Relaxed structures: Cmcm ZrSi2(021) on C2/c SrGa4O7(110)

3 cells of ZrSi2(021) on 2 of SrGa4O7(110), with [11-2] along [1-10]; the film is strained by +3.3% and −3.8% in the plane and −0.2% along its normal. The learned potential PET-MAD placed the film on the substrate, for up to three pairs of terminations. DFT then relaxed up to 6 Å on each side of the interface, with the rest of the substrate held and the rest of the film rigid, and the same atoms of each slab alone.

The interface (48 Ga, 84 O, 48 Si, 12 Sr and 24 Zr atoms), relaxed in r2SCAN+rVV10:
216
Lattice="-1.8224 7.9492 0 -11.4108 0 0 0 0 50.4" pbc="T T F"
O -8.216 6.52 7.684
O -2.511 6.52 7.684
O -8.882 2.22 8.242
O -3.177 2.22 8.242
Ga -12.447 5.745 8.242
Ga -6.741 5.745 8.242
Sr -10.846 1.06 8.528
Sr -5.141 1.06 8.528
O -11.157 6.934 8.472
O -5.452 6.934 8.472
O -6.655 4.141 9.036
O -0.949 4.141 9.036
Ga -9.464 6.577 9.048
Ga -3.759 6.577 9.048
Ga -8.395 3.324 9.498
Ga -2.69 3.324 9.498
O -9.525 4.855 9.839
O -3.82 4.855 9.839
O -8.671 7.88 10.044
O -2.966 7.88 10.044
Ga -11.135 4.125 10.497
Ga -5.429 4.125 10.497
O -10.811 2.353 10.679
O -5.106 2.353 10.679
O -7.939 2.747 11.193
O -2.234 2.747 11.193
Ga -7.528 0.978 11.345
Ga -1.823 0.978 11.345
O -11.817 5.146 11.802
O -6.112 5.146 11.802
O -9.183 0.22 11.867
O -3.478 0.22 11.867
Ga -10.378 1.594 12.277
Ga -4.673 1.594 12.277
Ga -11.108 6.524 12.737
Ga -5.402 6.524 12.737
O -6.338 0.902 12.806
O -0.633 0.902 12.806
Sr -7.924 4.218 13.256
Sr -2.218 4.218 13.256
O -9.448 6.194 13.436
O -3.742 6.194 13.436
O -9.732 2.572 13.639
O -4.027 2.572 13.639
O -12.3 6.7 14.147
O -6.595 6.7 14.147
Ga -8.255 7.468 14.064
Ga -2.55 7.468 14.064
O -12.105 3.738 15.182
O -6.4 3.738 15.182
Ga -10.445 2.971 15.264
Ga -4.74 2.971 15.264
O -8.968 7.866 15.689
O -3.262 7.866 15.689
O -9.252 4.244 15.893
O -3.547 4.244 15.893
Sr -10.776 6.221 16.073
Sr -5.071 6.221 16.073
O -10.54 1.587 16.523
O -4.834 1.587 16.523
Ga -7.592 3.914 16.591
Ga -1.887 3.914 16.591
Ga -6.5 0.877 17.069
Ga -0.794 0.877 17.069
O -7.687 2.271 17.485
O -1.982 2.271 17.485
O -12.585 5.318 17.501
O -6.88 5.318 17.501
Ga -9.352 1.523 17.976
Ga -3.647 1.523 17.976
O -10.776 7.697 18.149
O -5.071 7.697 18.149
O -6.101 0.131 18.688
O -0.396 0.131 18.688
Ga -7.526 6.306 18.861
Ga -1.82 6.306 18.861
O -9.998 2.51 19.336
O -4.293 2.51 19.336
O -9.191 5.557 19.353
O -3.485 5.557 19.353
Ga -10.378 6.951 19.769
Ga -4.673 6.951 19.769
Ga -9.286 3.914 20.246
Ga -3.58 3.914 20.246
O -12.043 6.241 20.314
O -6.338 6.241 20.314
Sr -6.101 1.608 20.765
Sr -0.396 1.608 20.765
O -7.625 3.584 20.944
O -1.92 3.584 20.944
O -9.732 7.912 21.148
O -4.027 7.912 21.148
Ga -12.138 4.858 21.573
Ga -6.433 4.858 21.573
O -10.478 4.09 21.655
O -4.773 4.09 21.655
O -10.283 1.129 22.691
O -4.577 1.129 22.691
Ga -8.623 0.361 22.773
Ga -2.917 0.361 22.773
O -7.145 5.256 23.198
O -1.44 5.256 23.198
O -7.43 1.635 23.402
O -1.725 1.635 23.402
Sr -8.954 3.611 23.581
Sr -3.249 3.611 23.581
Ga -11.476 1.29 24.108
Ga -5.77 1.315 24.083
O -10.533 6.944 24.059
O -4.82 6.97 24.063
Ga -6.496 6.245 24.543
Ga -12.192 6.176 24.577
O -5.1 2.772 24.907
O -10.835 2.721 25.024
O -7.67 7.646 25.033
O -1.939 7.594 25.011
Ga -9.35 6.892 25.509
Ga -3.628 6.894 25.522
O -3.167 5.128 25.667
O -8.867 5.16 25.719
O -6.008 5.509 26.123
O -11.76 5.383 26.158
Ga -5.757 3.709 26.284
Ga -11.431 3.602 26.477
O -7.425 2.968 26.741
O -2.385 0.041 26.847
O -10.023 7.858 26.895
O -1.665 3.032 27.233
Ga -8.525 4.376 27.336
Ga -2.974 4.36 27.318
Ga -7.427 1.343 27.677
O -4.572 3.539 27.685
O -10.145 3.621 27.839
Ga -1.692 1.291 27.991
Sr -12.046 6.919 27.982
Sr -6.184 7.183 27.95
O -11.295 1.083 28.106
O -5.727 1.14 28.232
O -7.628 5.288 28.633
O -2.71 5.612 28.617
O -8.364 1.804 29.234
Ga -10.283 2.265 29.153
Ga -5.174 2.62 29.227
O -2.961 1.162 29.429
Si -7.303 5.502 30.311
Si -3.203 5.677 30.265
Si -10.96 5.576 30.619
Si -7.47 2.033 30.813
Si -3.189 2.073 30.898
Si -11.007 2.072 31.343
Zr -5.196 7.247 31.481
Zr -5.272 3.911 31.627
Zr -9.007 7.303 31.588
Zr -12.862 7.326 31.696
Zr -9.111 3.995 31.927
Zr -1.47 4.005 31.889
Si -5.226 1.208 32.359
Si -9.072 1.236 32.502
Si -1.563 1.207 32.501
Si -7.12 5.86 32.804
Si -3.372 5.858 32.811
Si -10.95 5.957 32.922
Si -3.41 3.718 33.747
Si -10.991 3.727 33.81
Si -7.144 3.71 33.755
Si -3.433 0.411 34.12
Si -7.159 0.456 34.127
Si -11.018 0.44 34.222
Zr -9.033 5.736 34.826
Zr -5.248 5.704 34.827
Zr -1.463 5.721 34.834
Zr -9.081 2.302 35.1
Zr -5.277 2.29 35.062
Zr -1.514 2.295 35.085
Si -10.946 7.564 35.787
Si -7.142 7.564 35.787
Si -3.339 7.564 35.787
Si -10.971 4.296 36.13
Si -7.167 4.296 36.13
Si -3.363 4.296 36.13
Si -10.997 2.131 37.072
Si -7.193 2.131 37.072
Si -3.389 2.131 37.072
Si -12.842 6.811 37.415
Si -9.038 6.811 37.415
Si -5.234 6.811 37.415
Zr -9.07 4.142 38.075
Zr -5.266 4.142 38.075
Zr -1.463 4.142 38.075
Zr -9.105 0.704 38.354
Zr -5.301 0.704 38.354
Zr -1.497 0.704 38.354
Si -10.959 5.999 39.015
Si -7.155 5.999 39.015
Si -3.352 5.999 39.015
Si -10.983 2.763 39.453
Si -7.18 2.763 39.453
Si -3.376 2.763 39.453
Si -11.01 0.558 40.34
Si -7.207 0.558 40.34
Si -3.403 0.558 40.34
Si -9.057 5.157 40.733
Si -5.254 5.157 40.733
Si -1.45 5.157 40.733
Zr -9.085 2.462 41.419
Zr -5.282 2.462 41.419
Zr -1.478 2.462 41.419
Zr -10.944 7.044 41.621
Zr -7.14 7.044 41.621
Zr -3.336 7.044 41.621
Si -10.965 4.427 42.159
Si -7.161 4.427 42.159
Si -3.358 4.427 42.159
Si -11.008 0.77 42.673
Si -7.204 0.77 42.673
Si -3.401 0.77 42.673

The strained slab of Cmcm ZrSi2(021) alone (48 Si and 24 Zr atoms), relaxed in r2SCAN+rVV10:
72
Lattice="-1.8224 7.9492 0 -11.4108 0 0 0 0 25.6" pbc="T T F"
Si -10.952 5.627 6.741
Si -7.148 5.627 6.741
Si -3.345 5.627 6.741
Si -10.977 1.988 7.158
Si -7.173 1.988 7.158
Si -3.37 1.988 7.158
Zr -12.83 7.309 7.786
Zr -9.027 7.309 7.786
Zr -5.223 7.309 7.786
Zr -9.082 3.966 8.008
Zr -5.279 3.966 8.008
Zr -1.475 3.966 8.008
Si -9.103 1.267 8.594
Si -5.3 1.267 8.594
Si -1.496 1.267 8.594
Si -10.951 5.845 9.066
Si -7.147 5.845 9.066
Si -3.344 5.845 9.066
Si -10.979 3.643 9.945
Si -7.175 3.643 9.945
Si -3.371 3.643 9.945
Si -10.985 0.441 10.374
Si -7.181 0.441 10.374
Si -3.378 0.441 10.374
Zr -9.045 5.719 11.024
Zr -5.241 5.719 11.024
Zr -1.437 5.719 11.024
Zr -9.089 2.294 11.319
Zr -5.285 2.294 11.319
Zr -1.482 2.294 11.319
Si -10.94 7.56 11.989
Si -7.137 7.56 11.989
Si -3.333 7.56 11.989
Si -10.965 4.292 12.332
Si -7.161 4.292 12.332
Si -3.358 4.292 12.332
Si -10.991 2.127 13.274
Si -7.187 2.127 13.274
Si -3.384 2.127 13.274
Si -12.836 6.807 13.617
Si -9.032 6.807 13.617
Si -5.229 6.807 13.617
Zr -9.064 4.138 14.277
Zr -5.261 4.138 14.277
Zr -1.457 4.138 14.277
Zr -9.099 0.7 14.556
Zr -5.295 0.7 14.556
Zr -1.492 0.7 14.556
Si -10.953 5.995 15.217
Si -7.149 5.995 15.217
Si -3.346 5.995 15.217
Si -10.978 2.759 15.655
Si -7.174 2.759 15.655
Si -3.371 2.759 15.655
Si -11.005 0.554 16.542
Si -7.201 0.554 16.542
Si -3.397 0.554 16.542
Si -9.052 5.154 16.935
Si -5.248 5.154 16.935
Si -1.445 5.154 16.935
Zr -9.08 2.458 17.621
Zr -5.276 2.458 17.621
Zr -1.473 2.458 17.621
Zr -10.938 7.04 17.823
Zr -7.134 7.04 17.823
Zr -3.331 7.04 17.823
Si -10.959 4.423 18.361
Si -7.156 4.423 18.361
Si -3.352 4.423 18.361
Si -11.002 0.766 18.875
Si -7.199 0.766 18.875
Si -3.395 0.766 18.875
